Relaxed crystal structures

Hg2MnF6 (P-31m), relaxed in r2SCAN+U:
{"group": "P-31m", "cell": {"a": 5.835, "c": 4.487}, "sites": [["Mn", "1a", 0, 0, 0], ["Hg", "2d", "1/3", "2/3", 0.5], ["F", "6k", 0.311, 0, 0.2445]]}

PbMnF6 (R-3), relaxed in r2SCAN+U:
{"group": "R-3", "cell": {"a": 5.243, "c": 14.694}, "sites": [["Pb", "3a", 0, 0, 0], ["Mn", "3b", 0, 0, 0.5], ["F", "18f", 0.3722, 0.4067, 0.095]]}

TlMnF6 (P-1), relaxed in r2SCAN+U:
{"group": "P-1", "cell": {"a": 5.824, "b": 5.579, "c": 5.612, "alpha": 53.8, "beta": 55.21, "gamma": 53.63}, "sites": [["Mn", "1a", 0, 0, 0], ["Tl", "1h", 0.5, 0.5, 0.5], ["F", "2i", 0.3909, 0.1003, 0.7563], ["F", "2i", 0.7728, 0.3773, 0.0743], ["F", "2i", 0.086, 0.7799, 0.3666]]}

Tl2MnF6 (F-43m), relaxed in PBE+U:
{"group": "F-43m", "cell": {"a": 8.685}, "sites": [["Mn", "4a", 0, 0, 0], ["Tl", "4b", 0.5, 0.5, 0.5], ["Tl", "4c", 0.25, 0.25, 0.25], ["F", "24f", 0.2453, 0, 0]]}

MnAuF6 (I4/mmm), relaxed in r2SCAN+U:
{"group": "I4/mmm", "cell": {"a": 5.589, "c": 8.859}, "sites": [["Mn", "2a", 0, 0, 0], ["Au", "2b", 0, 0, 0.5], ["F", "4e", 0, 0, 0.2001], ["F", "8h", 0.2538, 0.2538, 0]]}

MnPoF6 (Fm-3m), relaxed in PBE+U:
{"group": "Fm-3m", "cell": {"a": 8.609}, "sites": [["Po", "4a", 0, 0, 0], ["Mn", "4b", 0.5, 0.5, 0.5], ["F", "24e", 0.251, 0, 0]]}

MnTiF6 (Fm-3m), relaxed in r2SCAN+U:
{"group": "Fm-3m", "cell": {"a": 7.95}, "sites": [["Ti", "4a", 0, 0, 0], ["Mn", "4b", 0.5, 0.5, 0.5], ["F", "24e", 0.2357, 0, 0]]}
